Relaxed surfaces of Hf4CN (I41md)

Miller indices refer to the conventional cell with roughly a = 7.6 Å, c = 6.6 Å. A slab's termination, or an adsorbate's site, needn't be the most stable one. Unless it was free, the lattice is the bulk crystal's, which may come from another functional.

A (101) slab with H added as an adsorbate (8 C, 1 H, 32 Hf and 8 N atoms), relaxed in RPBE with the first 35 atoms held:
49
Lattice="6.3617 0 0 -2.883 12.2387 0 0 0 25.0508" pbc="T T F"
N 2.577 11.555 6.677
N 2.346 1.771 7.36
Hf 4.096 3.137 7.412
N 4.044 7.868 7.384
Hf -0.53 9.177 7.4
Hf 2.678 9.672 7.523
Hf 0.805 12.192 7.535
Hf 0.95 3.536 7.583
Hf -0.975 6.062 7.585
Hf 0.548 0.421 7.685
Hf 2.269 6.501 7.73
C 0.888 10.27 8.724
C -0.86 4.169 8.761
Hf 2.404 1.816 9.755
Hf 4.144 7.935 9.755
C 0.593 0.448 9.982
Hf 5.56 2.251 10.013
Hf 3.685 4.732 10.013
C 2.333 6.568 9.982
Hf 0.937 8.37 10.013
Hf -0.937 10.852 10.013
Hf 0.504 5.186 10.251
Hf 2.244 11.306 10.251
N 3.749 2.832 11.275
N -0.874 8.951 11.275
Hf 0.639 0.483 12.288
Hf 2.379 6.602 12.288
Hf 3.846 0.943 12.498
Hf 1.958 3.441 12.498
N 0.568 5.234 12.532
Hf -0.777 7.062 12.498
Hf 3.698 9.561 12.498
N 2.307 11.354 12.532
Hf 5.139 3.882 12.729
Hf 0.517 10.001 12.729
C 3.786 7.646 13.677
C 2.022 1.548 13.759
Hf 0.631 5.296 14.754
Hf 2.382 11.392 14.798
Hf 0.203 2.113 14.968
Hf 3.857 5.787 14.964
Hf 1.979 8.25 14.955
Hf -0.795 11.845 14.954
C 5.181 3.958 15.085
Hf -1.204 8.639 15.149
C 0.557 9.993 15.108
Hf 3.4 2.658 15.152
N 0.333 0.246 15.859
H 3.61 7.539 16.223

A (101) slab with H added as an adsorbate (8 C, 1 H, 32 Hf and 8 N atoms), relaxed in RPBE with the first 35 atoms held:
49
Lattice="6.3617 0 0 -2.883 12.2387 0 0 0 25.0508" pbc="T T F"
N 2.577 11.555 6.677
N 2.346 1.771 7.36
Hf 4.096 3.137 7.412
N 4.044 7.868 7.384
Hf -0.53 9.177 7.4
Hf 2.678 9.672 7.523
Hf 0.805 12.192 7.535
Hf 0.95 3.536 7.583
Hf -0.975 6.062 7.585
Hf 0.548 0.421 7.685
Hf 2.269 6.501 7.73
C 0.888 10.27 8.724
C -0.86 4.169 8.761
Hf 2.404 1.816 9.755
Hf 4.144 7.935 9.755
C 0.593 0.448 9.982
Hf 5.56 2.251 10.013
Hf 3.685 4.732 10.013
C 2.333 6.568 9.982
Hf 0.937 8.37 10.013
Hf -0.937 10.852 10.013
Hf 0.504 5.186 10.251
Hf 2.244 11.306 10.251
N 3.749 2.832 11.275
N -0.874 8.951 11.275
Hf 0.639 0.483 12.288
Hf 2.379 6.602 12.288
Hf 3.846 0.943 12.498
Hf 1.958 3.441 12.498
N 0.568 5.234 12.532
Hf -0.777 7.062 12.498
Hf 3.698 9.561 12.498
N 2.307 11.354 12.532
Hf 5.139 3.882 12.729
Hf 0.517 10.001 12.729
C 3.781 7.638 13.727
C 2.028 1.551 13.756
Hf 0.65 5.306 14.766
Hf 2.381 11.403 14.8
Hf 3.836 5.723 14.925
Hf 1.91 8.24 14.913
Hf 0.235 2.121 14.982
Hf -0.788 11.857 14.962
Hf 3.439 2.625 15.141
C 5.212 3.948 15.09
Hf -1.218 8.665 15.132
C 0.559 10.02 15.13
N 0.336 0.248 15.866
H 2.089 6.397 15.909

A (101) slab with H added as an adsorbate (8 C, 1 H, 32 Hf and 8 N atoms), relaxed in RPBE with the first 35 atoms held:
49
Lattice="6.3617 0 0 -2.883 12.2387 0 0 0 25.0508" pbc="T T F"
N 0.33 0.241 6.686
Hf 3.418 2.633 7.401
Hf -1.201 8.642 7.399
C 0.546 10.013 7.427
C 5.201 3.935 7.458
Hf 0.218 2.111 7.578
Hf 3.84 5.74 7.629
Hf 1.934 8.244 7.636
Hf -0.797 11.846 7.594
Hf 0.626 5.3 7.781
Hf 2.375 11.398 7.753
C 2.027 1.549 8.796
C 3.783 7.641 8.834
Hf 5.139 3.882 9.822
Hf 0.517 10.001 9.822
N 0.568 5.234 10.019
N 2.307 11.354 10.019
Hf 3.846 0.943 10.052
Hf 1.958 3.441 10.052
Hf -0.777 7.062 10.052
Hf 3.698 9.561 10.052
Hf 0.639 0.483 10.262
Hf 2.379 6.602 10.262
N 3.749 2.832 11.275
N -0.874 8.951 11.275
Hf 0.504 5.186 12.3
Hf 2.244 11.306 12.3
Hf 5.56 2.251 12.538
Hf 3.685 4.732 12.538
Hf 0.937 8.37 12.538
Hf -0.937 10.852 12.538
C 0.593 0.448 12.569
C 2.333 6.568 12.569
Hf 2.404 1.816 12.795
Hf 4.144 7.935 12.795
C -0.866 4.163 13.74
C 0.892 10.271 13.83
Hf 2.265 6.498 14.804
Hf 0.541 0.423 14.864
Hf 0.904 3.534 15.005
Hf -0.99 6.015 15.005
Hf 2.688 9.671 15.025
Hf 0.809 12.197 15.005
N 2.343 1.806 15.158
Hf 4.101 3.148 15.163
N 4.068 7.841 15.154
Hf -0.517 9.16 15.153
N 2.574 11.551 15.872
H -0.738 4.253 16.247

A (101) slab with OH added as an adsorbate (8 C, 1 H, 32 Hf, 8 N and 1 O atoms), relaxed in RPBE with the first 35 atoms held:
50
Lattice="6.3617 0 0 -2.883 12.2387 0 0 0 25.0508" pbc="T T F"
N 2.577 11.555 6.677
N 2.346 1.771 7.36
Hf 4.096 3.137 7.412
N 4.044 7.868 7.384
Hf -0.53 9.177 7.4
Hf 2.678 9.672 7.523
Hf 0.805 12.192 7.535
Hf 0.95 3.536 7.583
Hf -0.975 6.062 7.585
Hf 0.548 0.421 7.685
Hf 2.269 6.501 7.73
C 0.888 10.27 8.724
C -0.86 4.169 8.761
Hf 2.404 1.816 9.755
Hf 4.144 7.935 9.755
C 0.593 0.448 9.982
Hf 5.56 2.251 10.013
Hf 3.685 4.732 10.013
C 2.333 6.568 9.982
Hf 0.937 8.37 10.013
Hf -0.937 10.852 10.013
Hf 0.504 5.186 10.251
Hf 2.244 11.306 10.251
N 3.749 2.832 11.275
N -0.874 8.951 11.275
Hf 0.639 0.483 12.288
Hf 2.379 6.602 12.288
Hf 3.846 0.943 12.498
Hf 1.958 3.441 12.498
N 0.568 5.234 12.532
Hf -0.777 7.062 12.498
Hf 3.698 9.561 12.498
N 2.307 11.354 12.532
Hf 5.139 3.882 12.729
Hf 0.517 10.001 12.729
C 3.792 7.641 13.696
C 2.019 1.547 13.759
Hf 0.622 5.304 14.746
Hf 2.374 11.413 14.783
Hf -0.8 11.841 14.945
Hf 0.205 2.109 14.974
Hf 3.858 5.755 14.965
Hf 1.976 8.263 14.969
C 5.186 3.953 15.085
C 0.569 9.999 15.098
Hf 3.401 2.648 15.15
Hf -1.144 8.612 15.166
N 0.338 0.234 15.867
O 3.628 7.575 16.419
H 3.525 7.472 17.378

A (101) slab with OH added as an adsorbate (8 C, 1 H, 32 Hf, 8 N and 1 O atoms), relaxed in RPBE with the first 35 atoms held:
50
Lattice="6.3617 0 0 -2.883 12.2387 0 0 0 25.0508" pbc="T T F"
N 2.577 11.555 6.677
N 2.346 1.771 7.36
Hf 4.096 3.137 7.412
N 4.044 7.868 7.384
Hf -0.53 9.177 7.4
Hf 2.678 9.672 7.523
Hf 0.805 12.192 7.535
Hf 0.95 3.536 7.583
Hf -0.975 6.062 7.585
Hf 0.548 0.421 7.685
Hf 2.269 6.501 7.73
C 0.888 10.27 8.724
C -0.86 4.169 8.761
Hf 2.404 1.816 9.755
Hf 4.144 7.935 9.755
C 0.593 0.448 9.982
Hf 5.56 2.251 10.013
Hf 3.685 4.732 10.013
C 2.333 6.568 9.982
Hf 0.937 8.37 10.013
Hf -0.937 10.852 10.013
Hf 0.504 5.186 10.251
Hf 2.244 11.306 10.251
N 3.749 2.832 11.275
N -0.874 8.951 11.275
Hf 0.639 0.483 12.288
Hf 2.379 6.602 12.288
Hf 3.846 0.943 12.498
Hf 1.958 3.441 12.498
N 0.568 5.234 12.532
Hf -0.777 7.062 12.498
Hf 3.698 9.561 12.498
N 2.307 11.354 12.532
Hf 5.139 3.882 12.729
Hf 0.517 10.001 12.729
C 3.775 7.649 13.719
C 2.044 1.541 13.789
Hf 0.633 5.288 14.764
Hf 2.42 11.34 14.761
Hf 0.15 2.105 14.892
Hf 3.845 5.773 14.941
Hf 1.904 8.252 14.902
C 5.184 3.955 15.088
Hf -1.232 8.712 15.132
Hf -0.759 11.943 15.134
Hf 3.392 2.642 15.213
C 0.547 10.055 15.155
N 0.237 0.274 15.865
O 3.167 1.032 16.589
H 3.78 0.741 17.281

A (101) slab (8 C, 32 Hf and 8 N atoms), relaxed in RPBE with the first 35 atoms held:
48
Lattice="6.3617 0 0 -2.883 12.2387 0 0 0 25.0508" pbc="T T F"
N 2.577 11.555 6.677
N 2.346 1.771 7.36
Hf 4.096 3.137 7.412
N 4.044 7.868 7.384
Hf -0.53 9.177 7.4
Hf 2.678 9.672 7.523
Hf 0.805 12.192 7.535
Hf 0.95 3.536 7.583
Hf -0.975 6.062 7.585
Hf 0.548 0.421 7.685
Hf 2.269 6.501 7.73
C 0.888 10.27 8.724
C -0.86 4.169 8.761
Hf 2.404 1.816 9.755
Hf 4.144 7.935 9.755
C 0.593 0.448 9.982
Hf 5.56 2.251 10.013
Hf 3.685 4.732 10.013
C 2.333 6.568 9.982
Hf 0.937 8.37 10.013
Hf -0.937 10.852 10.013
Hf 0.504 5.186 10.251
Hf 2.244 11.306 10.251
N 3.749 2.832 11.275
N -0.874 8.951 11.275
Hf 0.639 0.483 12.288
Hf 2.379 6.602 12.288
Hf 3.846 0.943 12.498
Hf 1.958 3.441 12.498
N 0.568 5.234 12.532
Hf -0.777 7.062 12.498
Hf 3.698 9.561 12.498
N 2.307 11.354 12.532
Hf 5.139 3.882 12.729
Hf 0.517 10.001 12.729
C 3.782 7.64 13.719
C 2.025 1.55 13.755
Hf 0.624 5.299 14.771
Hf 2.375 11.394 14.799
Hf 3.837 5.739 14.924
Hf 1.929 8.243 14.911
Hf 0.216 2.11 14.971
Hf -0.797 11.849 14.959
Hf 3.418 2.633 15.15
C 5.2 3.938 15.091
C 0.544 10.013 15.124
Hf -1.207 8.648 15.152
N 0.327 0.241 15.864

A (101) slab (8 C, 32 Hf and 8 N atoms), relaxed in RPBE with the first 25 atoms held:
48
Lattice="6.3617 0 0 -2.883 12.2387 0 0 0 25.0508" pbc="T T F"
N 2.577 11.555 6.677
N 2.346 1.771 7.36
Hf 4.096 3.137 7.412
N 4.044 7.868 7.384
Hf -0.53 9.177 7.4
Hf 2.678 9.672 7.523
Hf 0.805 12.192 7.535
Hf 0.95 3.536 7.583
Hf -0.975 6.062 7.585
Hf 0.548 0.421 7.685
Hf 2.269 6.501 7.73
C 0.888 10.27 8.724
C -0.86 4.169 8.761
Hf 2.404 1.816 9.755
Hf 4.144 7.935 9.755
C 0.593 0.448 9.982
Hf 5.56 2.251 10.013
Hf 3.685 4.732 10.013
C 2.333 6.568 9.982
Hf 0.937 8.37 10.013
Hf -0.937 10.852 10.013
Hf 0.504 5.186 10.251
Hf 2.244 11.306 10.251
N 3.749 2.832 11.275
N -0.874 8.951 11.275
Hf 0.648 0.49 12.251
Hf 2.373 6.596 12.291
Hf 1.953 3.432 12.521
N 0.584 5.24 12.548
Hf -0.786 7.055 12.517
Hf 3.849 0.937 12.551
Hf 3.697 9.566 12.551
N 2.321 11.37 12.552
Hf 5.116 3.876 12.71
Hf 0.511 9.981 12.724
C 3.775 7.631 13.73
C 2.009 1.538 13.762
Hf 0.615 5.289 14.774
Hf 2.362 11.388 14.811
Hf 3.834 5.732 14.93
Hf 1.931 8.238 14.927
Hf 0.198 2.097 14.963
Hf -0.813 11.83 14.951
C 5.19 3.928 15.091
C 0.541 10.003 15.139
Hf 3.406 2.633 15.159
Hf -1.197 8.627 15.166
N 0.323 0.235 15.867

A (101) slab with O added as an adsorbate (8 C, 32 Hf, 8 N and 1 O atoms), relaxed in RPBE with the first 25 atoms held:
49
Lattice="6.3617 0 0 -2.883 12.2387 0 0 0 25.0508" pbc="T T F"
N 2.577 11.555 6.677
N 2.346 1.771 7.36
Hf 4.096 3.137 7.412
N 4.044 7.868 7.384
Hf -0.53 9.177 7.4
Hf 2.678 9.672 7.523
Hf 0.805 12.192 7.535
Hf 0.95 3.536 7.583
Hf -0.975 6.062 7.585
Hf 0.548 0.421 7.685
Hf 2.269 6.501 7.73
C 0.888 10.27 8.724
C -0.86 4.169 8.761
Hf 2.404 1.816 9.755
Hf 4.144 7.935 9.755
C 0.593 0.448 9.982
Hf 5.56 2.251 10.013
Hf 3.685 4.732 10.013
C 2.333 6.568 9.982
Hf 0.937 8.37 10.013
Hf -0.937 10.852 10.013
Hf 0.504 5.186 10.251
Hf 2.244 11.306 10.251
N 3.749 2.832 11.275
N -0.874 8.951 11.275
Hf 0.648 0.488 12.248
Hf 2.385 6.598 12.244
Hf 3.853 0.938 12.54
Hf 1.959 3.442 12.533
Hf -0.78 7.063 12.544
Hf 3.681 9.553 12.534
N 0.58 5.245 12.572
N 2.325 11.365 12.562
Hf 5.12 3.874 12.724
Hf 0.498 9.998 12.719
C 2.01 1.532 13.75
C 3.738 7.618 13.756
Hf 0.622 5.282 14.808
Hf 2.374 11.385 14.824
Hf 1.901 8.208 14.95
Hf 0.203 2.103 14.964
Hf 3.795 5.73 14.978
Hf -0.796 11.857 14.958
Hf 3.427 2.595 15.136
C 5.178 3.935 15.109
Hf -1.234 8.711 15.143
C 0.544 10.004 15.125
N 0.332 0.243 15.864
O 2.039 6.363 15.958

A (101) slab with O added as an adsorbate (8 C, 32 Hf, 8 N and 1 O atoms), relaxed in RPBE with the first 25 atoms held:
49
Lattice="6.3617 0 0 -2.883 12.2387 0 0 0 25.0508" pbc="T T F"
N 0.33 0.241 6.686
Hf 3.418 2.633 7.401
Hf -1.201 8.642 7.399
C 0.546 10.013 7.427
C 5.201 3.935 7.458
Hf 0.218 2.111 7.578
Hf 3.84 5.74 7.629
Hf 1.934 8.244 7.636
Hf -0.797 11.846 7.594
Hf 0.626 5.3 7.781
Hf 2.375 11.398 7.753
C 2.027 1.549 8.796
C 3.783 7.641 8.834
Hf 5.139 3.882 9.822
Hf 0.517 10.001 9.822
N 0.568 5.234 10.019
N 2.307 11.354 10.019
Hf 3.846 0.943 10.052
Hf 1.958 3.441 10.052
Hf -0.777 7.062 10.052
Hf 3.698 9.561 10.052
Hf 0.639 0.483 10.262
Hf 2.379 6.602 10.262
N 3.749 2.832 11.275
N -0.874 8.951 11.275
Hf 0.497 5.182 12.249
Hf 2.234 11.301 12.262
C 0.576 0.437 12.61
Hf 5.583 2.257 12.571
Hf 3.694 4.738 12.581
C 2.313 6.55 12.621
Hf 0.939 8.363 12.574
Hf -0.945 10.861 12.575
Hf 2.424 1.825 12.773
Hf 4.161 7.943 12.781
C -0.808 4.201 13.831
C 0.906 10.286 13.823
Hf 0.551 0.434 14.898
Hf 2.314 6.54 14.89
Hf 1.004 3.577 14.998
Hf -0.902 6.085 15.012
Hf 2.7 9.693 15.008
Hf 0.81 12.191 15.006
Hf 4.13 3.093 15.143
Hf -0.535 9.213 15.141
N 2.36 1.796 15.18
N 4.087 7.873 15.165
N 2.573 11.562 15.877
O 0.864 5.443 15.955

A (101) slab with O added as an adsorbate (8 C, 32 Hf, 8 N and 1 O atoms), relaxed in RPBE with the first 25 atoms held:
49
Lattice="6.3617 0 0 -2.883 12.2387 0 0 0 25.0508" pbc="T T F"
N 2.577 11.555 6.677
N 2.346 1.771 7.36
Hf 4.096 3.137 7.412
N 4.044 7.868 7.384
Hf -0.53 9.177 7.4
Hf 2.678 9.672 7.523
Hf 0.805 12.192 7.535
Hf 0.95 3.536 7.583
Hf -0.975 6.062 7.585
Hf 0.548 0.421 7.685
Hf 2.269 6.501 7.73
C 0.888 10.27 8.724
C -0.86 4.169 8.761
Hf 2.404 1.816 9.755
Hf 4.144 7.935 9.755
C 0.593 0.448 9.982
Hf 5.56 2.251 10.013
Hf 3.685 4.732 10.013
C 2.333 6.568 9.982
Hf 0.937 8.37 10.013
Hf -0.937 10.852 10.013
Hf 0.504 5.186 10.251
Hf 2.244 11.306 10.251
N 3.749 2.832 11.275
N -0.874 8.951 11.275
Hf 0.651 0.48 12.251
Hf 2.365 6.592 12.307
Hf 1.929 3.418 12.508
Hf -0.782 7.053 12.484
Hf 3.849 0.946 12.567
N 0.58 5.242 12.553
Hf 3.729 9.581 12.56
N 2.323 11.37 12.557
Hf 5.085 3.881 12.716
Hf 0.533 9.971 12.731
C 3.797 7.632 13.647
C 1.994 1.536 13.773
Hf 0.62 5.28 14.74
Hf 2.36 11.397 14.802
Hf -0.806 11.821 14.947
Hf 0.165 2.093 14.957
C 5.167 3.966 15.085
Hf 3.865 5.835 15.051
Hf 2.05 8.258 15.058
C 0.577 9.985 15.138
Hf 3.373 2.693 15.15
Hf -1.168 8.56 15.199
N 0.332 0.225 15.862
O 3.647 7.579 16.313

A (101) slab with H added as an adsorbate (8 C, 1 H, 32 Hf and 8 N atoms), relaxed in RPBE with the first 25 atoms held:
49
Lattice="6.3617 0 0 -2.883 12.2387 0 0 0 25.0508" pbc="T T F"
N 2.577 11.555 6.677
N 2.346 1.771 7.36
Hf 4.096 3.137 7.412
N 4.044 7.868 7.384
Hf -0.53 9.177 7.4
Hf 2.678 9.672 7.523
Hf 0.805 12.192 7.535
Hf 0.95 3.536 7.583
Hf -0.975 6.062 7.585
Hf 0.548 0.421 7.685
Hf 2.269 6.501 7.73
C 0.888 10.27 8.724
C -0.86 4.169 8.761
Hf 2.404 1.816 9.755
Hf 4.144 7.935 9.755
C 0.593 0.448 9.982
Hf 5.56 2.251 10.013
Hf 3.685 4.732 10.013
C 2.333 6.568 9.982
Hf 0.937 8.37 10.013
Hf -0.937 10.852 10.013
Hf 0.504 5.186 10.251
Hf 2.244 11.306 10.251
N 3.749 2.832 11.275
N -0.874 8.951 11.275
Hf 0.651 0.482 12.251
Hf 2.372 6.589 12.302
Hf 1.941 3.423 12.513
Hf -0.784 7.058 12.511
Hf 3.702 9.569 12.546
Hf 3.852 0.945 12.564
N 0.581 5.238 12.553
N 2.32 11.369 12.557
Hf 5.104 3.881 12.706
Hf 0.511 9.986 12.722
C 3.779 7.638 13.689
C 2.001 1.536 13.769
Hf 0.618 5.282 14.759
Hf 2.372 11.381 14.813
Hf 0.175 2.097 14.954
Hf 3.852 5.789 14.982
Hf 1.974 8.245 14.967
Hf -0.81 11.832 14.955
C 5.165 3.956 15.084
C 0.552 9.985 15.123
Hf 3.378 2.672 15.159
Hf -1.203 8.628 15.162
N 0.325 0.243 15.867
H 3.604 7.538 16.239

A (101) slab with H added as an adsorbate (8 C, 1 H, 32 Hf and 8 N atoms), relaxed in RPBE with the first 25 atoms held:
49
Lattice="6.3617 0 0 -2.883 12.2387 0 0 0 25.0508" pbc="T T F"
N 2.577 11.555 6.677
N 2.346 1.771 7.36
Hf 4.096 3.137 7.412
N 4.044 7.868 7.384
Hf -0.53 9.177 7.4
Hf 2.678 9.672 7.523
Hf 0.805 12.192 7.535
Hf 0.95 3.536 7.583
Hf -0.975 6.062 7.585
Hf 0.548 0.421 7.685
Hf 2.269 6.501 7.73
C 0.888 10.27 8.724
C -0.86 4.169 8.761
Hf 2.404 1.816 9.755
Hf 4.144 7.935 9.755
C 0.593 0.448 9.982
Hf 5.56 2.251 10.013
Hf 3.685 4.732 10.013
C 2.333 6.568 9.982
Hf 0.937 8.37 10.013
Hf -0.937 10.852 10.013
Hf 0.504 5.186 10.251
Hf 2.244 11.306 10.251
N 3.749 2.832 11.275
N -0.874 8.951 11.275
Hf 0.648 0.491 12.255
Hf 2.372 6.587 12.292
Hf 3.853 0.941 12.547
Hf 1.96 3.434 12.519
N 0.58 5.235 12.544
Hf -0.785 7.059 12.524
Hf 3.684 9.56 12.547
N 2.321 11.371 12.555
Hf 5.127 3.878 12.706
Hf 0.502 9.992 12.723
C 3.77 7.626 13.741
C 2.014 1.543 13.762
Hf 0.64 5.295 14.772
Hf 2.368 11.394 14.814
Hf 3.827 5.714 14.93
Hf 1.896 8.233 14.918
Hf 0.215 2.11 14.973
Hf -0.801 11.847 14.96
C 5.203 3.94 15.083
Hf -1.221 8.656 15.148
C 0.548 10.014 15.142
Hf 3.429 2.628 15.152
N 0.329 0.244 15.869
H 2.081 6.386 15.915

A (101) slab with H added as an adsorbate (8 C, 1 H, 32 Hf and 8 N atoms), relaxed in RPBE with the first 25 atoms held:
49
Lattice="6.3617 0 0 -2.883 12.2387 0 0 0 25.0508" pbc="T T F"
N 0.33 0.241 6.686
Hf 3.418 2.633 7.401
Hf -1.201 8.642 7.399
C 0.546 10.013 7.427
C 5.201 3.935 7.458
Hf 0.218 2.111 7.578
Hf 3.84 5.74 7.629
Hf 1.934 8.244 7.636
Hf -0.797 11.846 7.594
Hf 0.626 5.3 7.781
Hf 2.375 11.398 7.753
C 2.027 1.549 8.796
C 3.783 7.641 8.834
Hf 5.139 3.882 9.822
Hf 0.517 10.001 9.822
N 0.568 5.234 10.019
N 2.307 11.354 10.019
Hf 3.846 0.943 10.052
Hf 1.958 3.441 10.052
Hf -0.777 7.062 10.052
Hf 3.698 9.561 10.052
Hf 0.639 0.483 10.262
Hf 2.379 6.602 10.262
N 3.749 2.832 11.275
N -0.874 8.951 11.275
Hf 0.512 5.191 12.324
Hf 2.228 11.305 12.263
Hf 3.693 4.744 12.548
Hf 0.96 8.389 12.55
C 0.575 0.423 12.605
Hf 5.55 2.233 12.594
C 2.314 6.566 12.586
Hf -0.943 10.853 12.596
Hf 2.398 1.841 12.776
Hf 4.181 7.931 12.769
C -0.864 4.165 13.754
C 0.912 10.286 13.837
Hf 2.274 6.513 14.807
Hf 0.555 0.431 14.884
Hf 0.902 3.537 15.021
Hf -0.99 6.018 15.018
Hf 2.717 9.684 15.007
Hf 0.829 12.214 14.998
N 4.085 7.846 15.149
N 2.346 1.816 15.169
Hf 4.09 3.162 15.176
Hf -0.496 9.149 15.157
N 2.581 11.551 15.879
H -0.738 4.262 16.262

A (101) slab (8 C, 32 Hf and 8 N atoms), relaxed in RPBE with the first 25 atoms held:
48
Lattice="6.3617 0 0 -2.883 12.2387 0 0 0 25.0508" pbc="T T F"
N 2.577 11.555 6.677
N 2.346 1.771 7.36
Hf 4.096 3.137 7.412
N 4.044 7.868 7.384
Hf -0.53 9.177 7.4
Hf 2.678 9.672 7.523
Hf 0.805 12.192 7.535
Hf 0.95 3.536 7.583
Hf -0.975 6.062 7.585
Hf 0.548 0.421 7.685
Hf 2.269 6.501 7.73
C 0.888 10.27 8.724
C -0.86 4.169 8.761
Hf 2.404 1.816 9.755
Hf 4.144 7.935 9.755
C 0.593 0.448 9.982
Hf 5.56 2.251 10.013
Hf 3.685 4.732 10.013
C 2.333 6.568 9.982
Hf 0.937 8.37 10.013
Hf -0.937 10.852 10.013
Hf 0.504 5.186 10.251
Hf 2.244 11.306 10.251
N 3.749 2.832 11.275
N -0.874 8.951 11.275
Hf 0.65 0.487 12.252
Hf 2.375 6.592 12.29
Hf 1.952 3.431 12.521
N 0.583 5.24 12.549
Hf -0.784 7.059 12.52
Hf 3.694 9.565 12.547
Hf 3.852 0.941 12.554
N 2.321 11.37 12.553
Hf 5.114 3.879 12.711
Hf 0.508 9.985 12.726
C 3.773 7.631 13.732
C 2.009 1.539 13.764
Hf 0.614 5.285 14.775
Hf 2.365 11.384 14.813
Hf 3.833 5.738 14.938
Hf 1.923 8.24 14.923
Hf 0.194 2.097 14.961
Hf -0.81 11.837 14.958
C 5.189 3.934 15.09
C 0.539 10.008 15.14
Hf 3.405 2.64 15.159
Hf -1.207 8.64 15.166
N 0.321 0.237 15.868

A (101) slab with N added as an adsorbate (8 C, 32 Hf and 9 N atoms), relaxed in RPBE with the first 25 atoms held:
49
Lattice="6.3617 0 0 -2.883 12.2387 0 0 0 25.0508" pbc="T T F"
N 0.33 0.241 6.686
Hf 3.418 2.633 7.401
Hf -1.201 8.642 7.399
C 0.546 10.013 7.427
C 5.201 3.935 7.458
Hf 0.218 2.111 7.578
Hf 3.84 5.74 7.629
Hf 1.934 8.244 7.636
Hf -0.797 11.846 7.594
Hf 0.626 5.3 7.781
Hf 2.375 11.398 7.753
C 2.027 1.549 8.796
C 3.783 7.641 8.834
Hf 5.139 3.882 9.822
Hf 0.517 10.001 9.822
N 0.568 5.234 10.019
N 2.307 11.354 10.019
Hf 3.846 0.943 10.052
Hf 1.958 3.441 10.052
Hf -0.777 7.062 10.052
Hf 3.698 9.561 10.052
Hf 0.639 0.483 10.262
Hf 2.379 6.602 10.262
N 3.749 2.832 11.275
N -0.874 8.951 11.275
Hf 0.532 5.13 12.289
Hf 2.273 11.252 12.28
Hf 3.726 4.764 12.508
Hf -0.912 10.909 12.487
C 0.57 0.44 12.601
Hf 5.531 2.241 12.625
C 2.311 6.559 12.591
Hf 0.852 8.341 12.629
Hf 2.371 1.904 12.785
Hf 4.082 8.023 12.756
C 0.836 10.351 13.799
C -0.868 4.233 13.853
Hf 2.353 6.447 14.842
Hf 0.58 0.376 14.878
Hf -0.804 6.301 14.89
Hf 3.719 0.019 14.985
Hf 0.901 3.528 15.002
Hf 2.437 9.556 15.146
N 2.336 1.811 15.19
Hf 4.027 3.245 15.158
N 3.985 7.909 15.167
Hf -0.693 9.359 15.153
N 0.818 7.878 15.261
N 2.579 11.512 15.845

A (101) slab with N added as an adsorbate (8 C, 32 Hf and 9 N atoms), relaxed in RPBE with the first 25 atoms held:
49
Lattice="6.3617 0 0 -2.883 12.2387 0 0 0 25.0508" pbc="T T F"
N 2.577 11.555 6.677
N 2.346 1.771 7.36
Hf 4.096 3.137 7.412
N 4.044 7.868 7.384
Hf -0.53 9.177 7.4
Hf 2.678 9.672 7.523
Hf 0.805 12.192 7.535
Hf 0.95 3.536 7.583
Hf -0.975 6.062 7.585
Hf 0.548 0.421 7.685
Hf 2.269 6.501 7.73
C 0.888 10.27 8.724
C -0.86 4.169 8.761
Hf 2.404 1.816 9.755
Hf 4.144 7.935 9.755
C 0.593 0.448 9.982
Hf 5.56 2.251 10.013
Hf 3.685 4.732 10.013
C 2.333 6.568 9.982
Hf 0.937 8.37 10.013
Hf -0.937 10.852 10.013
Hf 0.504 5.186 10.251
Hf 2.244 11.306 10.251
N 3.749 2.832 11.275
N -0.874 8.951 11.275
Hf 0.607 0.54 12.262
Hf 2.354 6.651 12.275
Hf 3.813 0.893 12.457
Hf -0.815 7.043 12.478
Hf 2.047 3.476 12.608
N 0.582 5.247 12.555
Hf 3.718 9.574 12.581
N 2.321 11.368 12.556
Hf 5.184 3.8 12.704
Hf 0.538 9.932 12.727
C 2.057 1.473 13.724
C 3.786 7.593 13.772
Hf 0.56 5.368 14.775
Hf 3.695 5.503 14.846
Hf 2.326 11.449 14.807
Hf 1.984 8.254 14.948
Hf -0.841 11.796 14.942
Hf 0.476 2.258 15.121
Hf 3.6 2.428 15.132
C 5.269 3.91 15.105
C 0.545 9.991 15.118
N 2.093 3.933 15.175
Hf -1.135 8.543 15.169
N 0.301 0.302 15.829

A (101) slab with N added as an adsorbate (8 C, 32 Hf and 9 N atoms), relaxed in RPBE with the first 35 atoms held:
49
Lattice="6.3617 0 0 -2.883 12.2387 0 0 0 25.0508" pbc="T T F"
N 0.33 0.241 6.686
Hf 3.418 2.633 7.401
Hf -1.201 8.642 7.399
C 0.546 10.013 7.427
C 5.201 3.935 7.458
Hf 0.218 2.111 7.578
Hf 3.84 5.74 7.629
Hf 1.934 8.244 7.636
Hf -0.797 11.846 7.594
Hf 0.626 5.3 7.781
Hf 2.375 11.398 7.753
C 2.027 1.549 8.796
C 3.783 7.641 8.834
Hf 5.139 3.882 9.822
Hf 0.517 10.001 9.822
N 0.568 5.234 10.019
N 2.307 11.354 10.019
Hf 3.846 0.943 10.052
Hf 1.958 3.441 10.052
Hf -0.777 7.062 10.052
Hf 3.698 9.561 10.052
Hf 0.639 0.483 10.262
Hf 2.379 6.602 10.262
N 3.749 2.832 11.275
N -0.874 8.951 11.275
Hf 0.504 5.186 12.3
Hf 2.244 11.306 12.3
Hf 5.56 2.251 12.538
Hf 3.685 4.732 12.538
Hf 0.937 8.37 12.538
Hf -0.937 10.852 12.538
C 0.593 0.448 12.569
C 2.333 6.568 12.569
Hf 2.404 1.816 12.795
Hf 4.144 7.935 12.795
C -0.857 4.201 13.836
C 0.858 10.322 13.805
Hf 0.569 0.369 14.867
Hf -0.776 6.251 14.926
Hf 2.369 6.429 14.851
Hf 0.949 3.516 14.957
Hf 0.828 12.206 15.025
Hf 2.482 9.536 15.126
N 2.36 1.776 15.181
Hf 4.078 3.189 15.153
N 4.023 7.874 15.174
Hf -0.648 9.309 15.168
N 0.858 7.849 15.31
N 2.593 11.485 15.85
